Relaxed structures: P-6m2 MoP(0001) on P63/mmc CaIn2P2(0001)

12 cells of MoP(0001) on 7 of CaIn2P2(0001), with [10-10] along [5-4-10]; the film is strained by −4.5% and −4.5% in the plane and +2.8% along its normal. The learned potential PET-MAD placed the film on the substrate, for up to three pairs of terminations. DFT then relaxed up to 6 Å on each side of the interface, with the rest of the substrate held and the rest of the film rigid, and the same atoms of each slab alone.

The interface (21 Ca, 42 In, 48 Mo and 90 P atoms), relaxed in r2SCAN+rVV10:
201
Lattice="-2.0178 10.4848 0 -8.0712 -6.9899 0 0 0 50.4" pbc="T T F"
In -8.072 -2.331 6.574
In -4.036 -2.331 6.574
In -6.054 1.164 6.574
In -2.018 1.164 6.574
In -8.072 4.659 6.574
In -4.036 4.659 6.574
In -2.018 8.154 6.574
P -8.07 -4.658 7.831
P -6.053 -1.163 7.831
P -2.017 -1.163 7.831
P -8.07 2.332 7.831
P -4.035 2.332 7.831
P -6.053 5.827 7.831
P -2.017 5.827 7.831
Ca -8.069 -6.987 9.559
Ca -6.052 -3.492 9.559
Ca -8.069 0.003 9.559
Ca -4.034 0.003 9.559
Ca -6.052 3.498 9.559
Ca -2.016 3.498 9.559
Ca -4.034 6.993 9.559
P -8.071 -2.33 11.376
P -4.036 -2.33 11.376
P -6.053 1.165 11.376
P -2.018 1.165 11.376
P -8.071 4.66 11.376
P -4.036 4.66 11.376
P -2.018 8.155 11.376
In -8.071 -4.66 12.553
In -6.053 -1.165 12.553
In -2.018 -1.165 12.553
In -8.071 2.33 12.553
In -4.036 2.33 12.553
In -6.053 5.825 12.553
In -2.018 5.825 12.553
In -8.071 -4.66 15.332
In -6.053 -1.165 15.332
In -2.018 -1.165 15.332
In -8.071 2.33 15.332
In -4.036 2.33 15.332
In -6.053 5.825 15.332
In -2.018 5.825 15.332
P -8.071 -2.33 16.509
P -4.036 -2.33 16.509
P -6.053 1.165 16.509
P -2.018 1.165 16.509
P -8.071 4.66 16.509
P -4.036 4.66 16.509
P -2.018 8.155 16.509
Ca -6.053 -3.495 18.298
Ca -8.071 0 18.298
Ca -4.036 0 18.298
Ca 0 0 18.298
Ca -6.053 3.495 18.298
Ca -2.018 3.495 18.298
Ca -4.036 6.99 18.298
P -8.071 -4.66 20.087
P -6.053 -1.165 20.087
P -2.018 -1.165 20.087
P -8.071 2.33 20.087
P -4.036 2.33 20.087
P -6.053 5.825 20.087
P -2.018 5.825 20.087
In -8.071 -2.33 21.264
In -4.036 -2.33 21.264
In -6.053 1.165 21.264
In -2.018 1.165 21.264
In -8.071 4.66 21.264
In -4.036 4.66 21.264
In -2.018 8.155 21.264
In -8.071 -2.33 24.043
In -4.036 -2.33 24.043
In -6.053 1.165 24.043
In -2.018 1.165 24.043
In -8.071 4.66 24.043
In -4.036 4.66 24.043
In -2.018 8.155 24.043
P -8.071 -4.66 25.22
P -6.053 -1.165 25.22
P -2.018 -1.165 25.22
P -8.071 2.33 25.22
P -4.036 2.33 25.22
P -6.053 5.825 25.22
P -2.018 5.825 25.22
Ca -6.065 -3.498 26.998
Ca -8.074 -0.018 27.015
Ca -4.022 0.003 26.983
Ca -0.002 0.009 27.003
Ca -6.064 3.502 27.004
Ca -2.046 3.517 27.034
Ca -4.022 7.001 27.043
P -4.064 -2.283 28.725
P -6.02 1.133 28.667
P -2.039 1.192 28.723
P -8.069 -2.417 28.803
P -4.157 4.688 28.833
P -1.932 8.219 28.759
P -8.085 4.661 28.858
In -2.042 5.828 29.942
In -8.122 -4.745 30.025
In -6.051 -1.175 29.974
In -1.986 -1.093 29.955
In -7.898 2.29 29.993
In -4.104 2.289 30.003
In -6.186 5.969 30.004
Mo -8.055 4.903 32.238
Mo -8.115 -3.099 32.377
Mo -4.993 -2.567 32.375
Mo -1.052 0.793 32.402
Mo -6.015 2.589 32.413
Mo -4.904 5.512 32.449
Mo -7.072 -0.253 32.468
Mo -4.029 0.292 32.46
Mo -9.118 1.975 32.477
Mo -3.025 3.244 32.479
Mo -3.991 8.482 32.534
Mo -2.027 6.091 32.593
P -7.704 -4.936 33.818
P -6.726 6.087 33.835
P -6.693 -2.046 33.904
P -5.707 0.879 33.947
P -2.675 1.462 33.934
P -7.736 3.223 33.879
P -3.7 -1.46 33.962
P -8.735 0.295 34.026
P -4.711 3.763 33.96
P -1.642 4.345 34.012
P -3.71 6.712 34.04
P -2.68 9.638 34.005
Mo -8.032 -3.217 35.639
Mo -5.041 -2.64 35.63
Mo -0.988 0.898 35.647
Mo -6.052 2.63 35.649
Mo -8.065 4.956 35.599
Mo -7.043 -0.29 35.666
Mo -4.029 0.296 35.658
Mo -9.064 2.062 35.667
Mo -3.01 3.193 35.67
Mo -5.056 5.52 35.655
Mo -2.006 6.111 35.713
Mo -4.039 8.452 35.695
P -7.711 -4.952 37.278
P -6.71 -2.041 37.28
P -3.705 -1.457 37.284
P -8.728 0.3 37.29
P -5.705 0.882 37.284
P -2.674 1.45 37.285
P -7.72 3.219 37.282
P -4.695 3.784 37.286
P -1.657 4.357 37.29
P -6.723 6.113 37.275
P -3.698 6.694 37.293
P -2.678 9.621 37.288
Mo -8.061 -3.202 38.93
Mo -5.035 -2.62 38.93
Mo -7.052 -0.29 38.93
Mo -4.026 0.293 38.93
Mo -0.999 0.875 38.93
Mo -9.07 2.04 38.93
Mo -6.043 2.623 38.93
Mo -3.017 3.205 38.93
Mo -8.061 4.953 38.93
Mo -5.035 5.535 38.93
Mo -2.008 6.118 38.93
Mo -4.026 8.448 38.93
P -7.725 -4.949 40.582
P -6.716 -2.037 40.582
P -3.689 -1.454 40.582
P -8.734 0.293 40.582
P -5.707 0.876 40.582
P -2.68 1.458 40.582
P -7.725 3.206 40.582
P -4.698 3.788 40.582
P -1.671 4.371 40.582
P -6.716 6.118 40.582
P -3.689 6.701 40.582
P -2.68 9.613 40.582
Mo -8.058 -3.201 42.19
Mo -5.031 -2.618 42.19
Mo -7.049 -0.288 42.19
Mo -4.022 0.294 42.19
Mo -0.996 0.876 42.19
Mo -9.067 2.042 42.19
Mo -6.04 2.624 42.19
Mo -3.014 3.206 42.19
Mo -8.058 4.954 42.19
Mo -5.031 5.536 42.19
Mo -2.005 6.119 42.19
Mo -4.022 8.449 42.19
P -7.724 -4.948 43.864
P -6.715 -2.035 43.864
P -3.688 -1.453 43.864
P -8.733 0.295 43.864
P -5.706 0.877 43.864
P -2.679 1.459 43.864
P -7.724 3.207 43.864
P -4.697 3.789 43.864
P -1.671 4.372 43.864
P -6.715 6.119 43.864
P -3.688 6.702 43.864
P -2.679 9.614 43.864

The strained slab of P-6m2 MoP(0001) alone (48 Mo and 48 P atoms), relaxed in r2SCAN+rVV10:
96
Lattice="-2.0178 10.4848 0 -8.0712 -6.9899 0 0 0 25.6" pbc="T T F"
Mo -8.073 -3.185 7.086
Mo -5.046 -2.603 7.086
Mo -7.064 -0.273 7.086
Mo -4.037 0.31 7.086
Mo -1.011 0.892 7.086
Mo -9.082 2.057 7.086
Mo -6.055 2.64 7.086
Mo -3.029 3.222 7.086
Mo -8.073 4.97 7.086
Mo -5.046 5.552 7.086
Mo -2.02 6.135 7.086
Mo -4.037 8.465 7.086
P -7.739 -4.932 8.552
P -6.731 -2.019 8.552
P -3.704 -1.437 8.552
P -8.748 0.311 8.552
P -5.722 0.893 8.552
P -2.695 1.476 8.552
P -7.739 3.223 8.552
P -4.713 3.806 8.552
P -1.686 4.388 8.552
P -6.731 6.136 8.552
P -3.704 6.718 8.552
P -2.695 9.63 8.552
Mo -8.074 -3.185 10.264
Mo -5.047 -2.603 10.264
Mo -7.065 -0.272 10.264
Mo -4.038 0.31 10.264
Mo -1.011 0.892 10.264
Mo -9.083 2.058 10.264
Mo -6.056 2.64 10.264
Mo -3.029 3.222 10.264
Mo -8.074 4.97 10.264
Mo -5.047 5.552 10.264
Mo -2.02 6.135 10.264
Mo -4.038 8.465 10.264
P -7.737 -4.933 11.892
P -6.728 -2.02 11.892
P -3.701 -1.438 11.892
P -8.745 0.31 11.892
P -5.719 0.892 11.892
P -2.692 1.475 11.892
P -7.737 3.222 11.892
P -4.71 3.805 11.892
P -1.683 4.387 11.892
P -6.728 6.135 11.892
P -3.701 6.717 11.892
P -2.692 9.63 11.892
Mo -8.075 -3.185 13.539
Mo -5.048 -2.602 13.539
Mo -7.066 -0.272 13.539
Mo -4.039 0.31 13.539
Mo -1.012 0.893 13.539
Mo -9.084 2.058 13.539
Mo -6.057 2.64 13.539
Mo -3.03 3.223 13.539
Mo -8.075 4.97 13.539
Mo -5.048 5.553 13.539
Mo -2.021 6.135 13.539
Mo -4.039 8.465 13.539
P -7.738 -4.932 15.19
P -6.729 -2.02 15.19
P -3.703 -1.437 15.19
P -8.747 0.311 15.19
P -5.72 0.893 15.19
P -2.694 1.476 15.19
P -7.738 3.223 15.19
P -4.711 3.805 15.19
P -1.685 4.388 15.19
P -6.729 6.135 15.19
P -3.703 6.718 15.19
P -2.694 9.63 15.19
Mo -8.071 -3.184 16.798
Mo -5.045 -2.601 16.798
Mo -7.062 -0.271 16.798
Mo -4.036 0.311 16.798
Mo -1.009 0.894 16.798
Mo -9.08 2.059 16.798
Mo -6.054 2.641 16.798
Mo -3.027 3.224 16.798
Mo -8.071 4.971 16.798
Mo -5.045 5.554 16.798
Mo -2.018 6.136 16.798
Mo -4.036 8.466 16.798
P -7.737 -4.931 18.473
P -6.728 -2.018 18.473
P -3.702 -1.436 18.473
P -8.746 0.312 18.473
P -5.72 0.894 18.473
P -2.693 1.477 18.473
P -7.737 3.224 18.473
P -4.711 3.807 18.473
P -1.684 4.389 18.473
P -6.728 6.137 18.473
P -3.702 6.719 18.473
P -2.693 9.632 18.473

The interface (21 Ca, 42 In, 48 Mo and 90 P atoms), relaxed in r2SCAN+rVV10:
201
Lattice="-2.0178 10.4848 0 -8.0712 -6.9899 0 0 0 50.4" pbc="T T F"
In -8.072 -2.331 6.646
In -4.036 -2.331 6.646
In -6.054 1.164 6.646
In -2.018 1.164 6.646
In -8.072 4.659 6.646
In -4.036 4.659 6.646
In -2.018 8.154 6.646
P -8.07 -4.658 7.903
P -6.053 -1.163 7.903
P -2.017 -1.163 7.903
P -8.07 2.332 7.903
P -4.035 2.332 7.903
P -6.053 5.827 7.903
P -2.017 5.827 7.903
Ca -8.069 -6.987 9.631
Ca -6.052 -3.492 9.631
Ca -8.069 0.003 9.631
Ca -4.034 0.003 9.631
Ca -6.052 3.498 9.631
Ca -2.016 3.498 9.631
Ca -4.034 6.993 9.631
P -8.071 -2.33 11.448
P -4.036 -2.33 11.448
P -6.053 1.165 11.448
P -2.018 1.165 11.448
P -8.071 4.66 11.448
P -4.036 4.66 11.448
P -2.018 8.155 11.448
In -8.071 -4.66 12.625
In -6.053 -1.165 12.625
In -2.018 -1.165 12.625
In -8.071 2.33 12.625
In -4.036 2.33 12.625
In -6.053 5.825 12.625
In -2.018 5.825 12.625
In -8.071 -4.66 15.405
In -6.053 -1.165 15.405
In -2.018 -1.165 15.405
In -8.071 2.33 15.405
In -4.036 2.33 15.405
In -6.053 5.825 15.405
In -2.018 5.825 15.405
P -8.071 -2.33 16.581
P -4.036 -2.33 16.581
P -6.053 1.165 16.581
P -2.018 1.165 16.581
P -8.071 4.66 16.581
P -4.036 4.66 16.581
P -2.018 8.155 16.581
Ca -6.053 -3.495 18.37
Ca -8.071 0 18.37
Ca -4.036 0 18.37
Ca 0 0 18.37
Ca -6.053 3.495 18.37
Ca -2.018 3.495 18.37
Ca -4.036 6.99 18.37
P -8.071 -4.66 20.159
P -6.053 -1.165 20.159
P -2.018 -1.165 20.159
P -8.071 2.33 20.159
P -4.036 2.33 20.159
P -6.053 5.825 20.159
P -2.018 5.825 20.159
In -8.071 -2.33 21.336
In -4.036 -2.33 21.336
In -6.053 1.165 21.336
In -2.018 1.165 21.336
In -8.071 4.66 21.336
In -4.036 4.66 21.336
In -2.018 8.155 21.336
In -8.071 -2.33 24.116
In -4.036 -2.33 24.116
In -6.053 1.165 24.116
In -2.018 1.165 24.116
In -8.071 4.66 24.116
In -4.036 4.66 24.116
In -2.018 8.155 24.116
P -8.071 -4.66 25.292
P -6.053 -1.165 25.292
P -2.018 -1.165 25.292
P -8.071 2.33 25.292
P -4.036 2.33 25.292
P -6.053 5.825 25.292
P -2.018 5.825 25.292
Ca -2.018 3.494 27.05
Ca -6.047 -3.493 27.064
Ca -8.067 0.015 27.074
Ca -4.036 -0.006 27.064
Ca -10.077 3.482 27.075
Ca -6.069 3.491 27.074
Ca -4.041 6.993 27.064
P -8.066 -2.295 28.816
P -4.036 -2.329 28.847
P -1.988 1.141 28.818
P -4.069 4.645 28.818
P -6.051 1.154 28.906
P -8.062 4.667 28.905
P -2.029 8.156 28.904
In -8.079 -4.611 29.942
In -3.985 2.311 29.944
In -2.056 5.789 29.943
In -6.018 -1.168 30.117
In -2.037 -1.196 30.12
In -6.068 5.857 30.119
In -8.072 2.328 30.225
P -8.35 -4.122 32.441
P -5.345 -3.527 32.413
P -4.401 -0.591 32.414
P -1.328 -0.065 32.45
P -3.419 2.309 32.444
P -5.433 4.682 32.449
P -2.335 5.305 32.443
P -4.355 7.609 32.413
P -7.336 -1.125 32.451
P -9.34 1.239 32.505
P -6.478 1.769 32.504
P -8.367 3.981 32.504
Mo -2.006 3.492 34.014
Mo -8.045 -5.846 34.093
Mo -7.028 -2.913 34.062
Mo -4.022 -2.331 34.07
Mo -9.056 -0.565 34.092
Mo -6.037 0.005 34.121
Mo -3.021 0.561 34.064
Mo -5.057 2.912 34.095
Mo -7.057 5.239 34.12
Mo -4.039 5.84 34.065
Mo -3.013 8.73 34.12
Mo -8.057 2.328 34.219
P -8.4 -4.075 35.706
P -5.37 -3.488 35.74
P -7.385 -1.173 35.738
P -4.352 -0.588 35.741
P -1.338 0 35.739
P -3.346 2.329 35.707
P -5.367 4.663 35.74
P -2.345 5.236 35.706
P -4.368 7.566 35.741
P -9.417 1.148 35.783
P -6.359 1.743 35.785
P -8.403 4.093 35.784
Mo -8.07 -5.819 37.38
Mo -7.053 -2.916 37.37
Mo -4.023 -2.332 37.373
Mo -9.067 -0.598 37.38
Mo -6.034 -0.011 37.384
Mo -3.013 0.584 37.371
Mo -8.058 2.328 37.4
Mo -5.021 2.918 37.38
Mo -2.005 3.493 37.359
Mo -7.046 5.251 37.383
Mo -4.021 5.821 37.371
Mo -3.026 8.733 37.384
P -8.399 -4.078 39.028
P -5.372 -3.495 39.028
P -7.39 -1.165 39.028
P -4.364 -0.583 39.028
P -1.337 0 39.028
P -9.408 1.165 39.028
P -6.381 1.747 39.028
P -3.355 2.329 39.028
P -8.399 4.077 39.028
P -5.372 4.659 39.028
P -2.346 5.242 39.028
P -4.364 7.572 39.028
Mo -8.063 -5.826 40.643
Mo -7.054 -2.913 40.643
Mo -4.028 -2.331 40.643
Mo -9.072 -0.584 40.643
Mo -6.046 -0.001 40.643
Mo -3.019 0.581 40.643
Mo -8.063 2.329 40.643
Mo -5.037 2.912 40.643
Mo -2.01 3.494 40.643
Mo -7.054 5.241 40.643
Mo -4.028 5.824 40.643
Mo -3.019 8.736 40.643
P -8.4 -4.077 42.323
P -5.373 -3.494 42.323
P -7.391 -1.164 42.323
P -4.364 -0.582 42.323
P -1.337 0.001 42.323
P -9.409 1.166 42.323
P -6.382 1.748 42.323
P -3.355 2.331 42.323
P -8.4 4.078 42.323
P -5.373 4.66 42.323
P -2.346 5.243 42.323
P -4.364 7.573 42.323
Mo -8.063 -5.824 43.797
Mo -7.054 -2.912 43.797
Mo -4.027 -2.329 43.797
Mo -9.072 -0.582 43.797
Mo -6.045 0.001 43.797
Mo -3.018 0.583 43.797
Mo -8.063 2.33 43.797
Mo -5.036 2.913 43.797
Mo -2.01 3.495 43.797
Mo -7.054 5.243 43.797
Mo -4.027 5.825 43.797
Mo -3.018 8.738 43.797

The strained slab of P-6m2 MoP(0001) alone (48 Mo and 48 P atoms), relaxed in r2SCAN+rVV10:
96
Lattice="-2.0178 10.4848 0 -8.0712 -6.9899 0 0 0 25.6" pbc="T T F"
P -8.397 -4.077 7.026
P -5.37 -3.495 7.026
P -7.388 -1.165 7.026
P -4.361 -0.583 7.026
P -1.334 0 7.026
P -9.406 1.165 7.026
P -6.379 1.747 7.026
P -3.352 2.33 7.026
P -8.397 4.077 7.026
P -5.37 4.66 7.026
P -2.343 5.242 7.026
P -4.361 7.572 7.026
Mo -8.059 -5.825 8.754
Mo -7.051 -2.913 8.754
Mo -4.024 -2.33 8.754
Mo -9.068 -0.583 8.754
Mo -6.042 0 8.754
Mo -3.015 0.582 8.754
Mo -8.059 2.33 8.754
Mo -5.033 2.912 8.754
Mo -2.006 3.494 8.754
Mo -7.051 5.242 8.754
Mo -4.024 5.825 8.754
Mo -3.015 8.737 8.754
P -8.396 -4.078 10.409
P -5.369 -3.495 10.409
P -7.387 -1.165 10.409
P -4.36 -0.583 10.408
P -1.333 0 10.409
P -9.405 1.165 10.409
P -6.378 1.747 10.409
P -3.351 2.329 10.409
P -8.396 4.077 10.409
P -5.369 4.659 10.408
P -2.342 5.242 10.409
P -4.36 7.572 10.408
Mo -8.058 -5.826 12.054
Mo -7.049 -2.913 12.054
Mo -4.022 -2.331 12.054
Mo -9.066 -0.584 12.054
Mo -6.04 -0.001 12.054
Mo -3.013 0.582 12.054
Mo -8.058 2.329 12.054
Mo -5.031 2.911 12.054
Mo -2.004 3.494 12.054
Mo -7.049 5.241 12.054
Mo -4.022 5.824 12.054
Mo -3.013 8.736 12.054
P -8.394 -4.078 13.704
P -5.368 -3.496 13.704
P -7.386 -1.166 13.704
P -4.359 -0.583 13.704
P -1.332 -0.001 13.704
P -9.403 1.164 13.704
P -6.377 1.747 13.704
P -3.35 2.329 13.704
P -8.394 4.077 13.704
P -5.368 4.659 13.704
P -2.341 5.242 13.704
P -4.359 7.572 13.704
Mo -8.059 -5.826 15.318
Mo -7.05 -2.914 15.318
Mo -4.023 -2.331 15.318
Mo -9.068 -0.584 15.318
Mo -6.041 -0.001 15.318
Mo -3.014 0.581 15.318
Mo -8.059 2.329 15.318
Mo -5.032 2.911 15.318
Mo -2.005 3.494 15.318
Mo -7.05 5.241 15.318
Mo -4.023 5.823 15.318
Mo -3.014 8.736 15.318
P -8.395 -4.077 16.998
P -5.368 -3.495 16.998
P -7.386 -1.165 16.998
P -4.359 -0.582 16.998
P -1.333 0 16.998
P -9.404 1.165 16.998
P -6.377 1.748 16.998
P -3.35 2.33 16.998
P -8.395 4.078 16.998
P -5.368 4.66 16.998
P -2.342 5.242 16.998
P -4.359 7.573 16.998
Mo -8.058 -5.825 18.472
Mo -7.049 -2.912 18.472
Mo -4.023 -2.33 18.472
Mo -9.067 -0.582 18.472
Mo -6.04 0 18.472
Mo -3.014 0.583 18.472
Mo -8.058 2.33 18.472
Mo -5.032 2.913 18.472
Mo -2.005 3.495 18.472
Mo -7.049 5.242 18.472
Mo -4.023 5.825 18.472
Mo -3.014 8.737 18.472
